Relaxed structures: R3m BaTiO3(11-20) on P21/c La2Si2O7(011)

4 cells of BaTiO3(11-20) on 1 of La2Si2O7(011), with [1-102] along [100]; the film is strained by −1.4% and −4.2% in the plane and +1.3% along its normal. The learned potential PET-MAD placed the film on the substrate, for up to three pairs of terminations. DFT then relaxed up to 6 Å on each side of the interface, with the rest of the substrate held and the rest of the film rigid, and the same atoms of each slab alone.

The strained slab of R3m BaTiO3(11-20) alone (28 Ba, 84 O and 28 Ti atoms), relaxed in r2SCAN+rVV10:
140
Lattice="5.4243 0 0 -0.0936 15.7818 0 0 0 33.6" pbc="T T F"
O 2.024 1.1 7.016
O 2 5.046 7.015
O 1.977 8.991 7.015
O 1.953 12.937 7.016
Ba 3.339 3.066 8.04
Ba 3.316 7.011 8.041
Ba 3.293 10.957 8.039
Ba 3.269 14.902 8.041
O 0.511 3.072 8.202
O 0.487 7.017 8.202
O 0.464 10.963 8.202
O 0.441 14.908 8.202
Ti 0.83 1.082 8.296
Ti 0.806 5.028 8.296
Ti 0.783 8.973 8.296
Ti 0.76 12.919 8.296
O 4.604 1.106 9.582
O 4.581 5.051 9.582
O 4.558 8.997 9.582
O 4.534 12.942 9.582
O 1.956 1.1 9.709
O 1.932 5.045 9.709
O 1.909 8.991 9.709
O 1.885 12.936 9.709
Ti 3.417 1.028 11.066
Ba 0.648 3.044 11.084
O 3.346 3.092 11.064
Ti 3.393 4.973 11.066
Ba 0.624 6.99 11.085
O 3.323 7.038 11.064
Ti 3.37 8.919 11.066
Ba 0.601 10.935 11.085
O 3.299 10.983 11.064
Ti 3.347 12.864 11.066
Ba 0.578 14.881 11.085
O 3.276 14.928 11.064
O 2.014 1.107 12.51
O 4.735 1.101 12.483
O 4.711 5.046 12.483
O 1.99 5.053 12.51
O 1.967 8.998 12.51
O 4.688 8.992 12.483
O 1.943 12.944 12.51
O 4.665 12.937 12.483
Ti 0.634 1.014 13.923
Ba 3.37 3.036 13.929
O 0.694 3.102 13.936
Ti 0.611 4.96 13.923
O 0.671 7.048 13.936
Ba 3.347 6.982 13.929
Ti 0.587 8.905 13.923
Ba 3.324 10.927 13.929
O 0.647 10.993 13.936
Ti 0.564 12.851 13.923
O 0.624 14.938 13.936
Ba 3.3 14.873 13.929
O 4.763 1.114 15.348
O 4.739 5.059 15.348
O 4.716 9.005 15.348
O 4.693 12.95 15.348
O 2.051 1.115 15.392
O 2.028 5.061 15.392
O 2.005 9.006 15.392
O 1.981 12.952 15.392
Ti 3.346 1.014 16.788
Ba 0.658 3.036 16.793
O 3.406 3.102 16.801
Ti 3.323 4.96 16.788
Ba 0.635 6.982 16.793
O 3.383 7.048 16.801
Ti 3.299 8.905 16.788
Ba 0.612 10.927 16.793
O 3.359 10.993 16.801
Ti 3.276 12.851 16.788
Ba 0.588 14.873 16.793
O 3.336 14.938 16.801
O 2.051 1.114 18.212
O 2.027 5.059 18.212
O 2.004 9.005 18.212
O 1.981 12.95 18.212
O 4.764 1.115 18.257
O 4.74 5.061 18.257
O 4.717 9.006 18.257
O 4.693 12.952 18.257
Ti 0.634 1.014 19.653
Ba 3.37 3.036 19.658
O 0.694 3.102 19.666
Ti 0.611 4.96 19.653
O 0.671 7.048 19.666
Ba 3.347 6.982 19.658
Ti 0.587 8.905 19.653
Ba 3.324 10.927 19.658
O 0.647 10.993 19.666
Ti 0.564 12.851 19.653
O 0.624 14.938 19.666
Ba 3.3 14.873 19.658
O 2.051 1.115 21.122
O 4.763 1.114 21.077
O 2.028 5.061 21.122
O 4.739 5.059 21.077
O 2.005 9.006 21.122
O 4.716 9.005 21.077
O 1.981 12.952 21.122
O 4.693 12.95 21.077
Ti 3.449 1.029 22.53
Ba 0.688 3.046 22.498
O 3.393 3.104 22.532
Ti 3.425 4.974 22.53
Ba 0.664 6.992 22.498
O 3.37 7.049 22.532
Ti 3.402 8.919 22.53
Ba 0.641 10.937 22.498
O 3.346 10.994 22.532
Ti 3.379 12.865 22.53
Ba 0.617 14.883 22.498
O 3.323 14.94 22.532
O 2.006 1.107 23.898
O 1.983 5.052 23.898
O 1.959 8.997 23.898
O 1.936 12.943 23.898
O 4.651 1.119 24.007
O 4.628 5.064 24.007
O 4.604 9.01 24.007
O 4.581 12.955 24.007
Ti 0.868 1.084 25.296
Ti 0.845 5.03 25.296
Ti 0.821 8.975 25.296
Ti 0.798 12.921 25.296
O 0.545 3.086 25.402
O 0.522 7.032 25.402
O 0.499 10.977 25.402
O 0.475 14.923 25.402
Ba 3.378 3.073 25.563
Ba 3.355 7.019 25.563
Ba 3.331 10.964 25.563
Ba 3.308 14.909 25.563
O 2.05 1.11 26.592
O 2.027 5.055 26.592
O 2.003 9.001 26.592
O 1.98 12.946 26.592
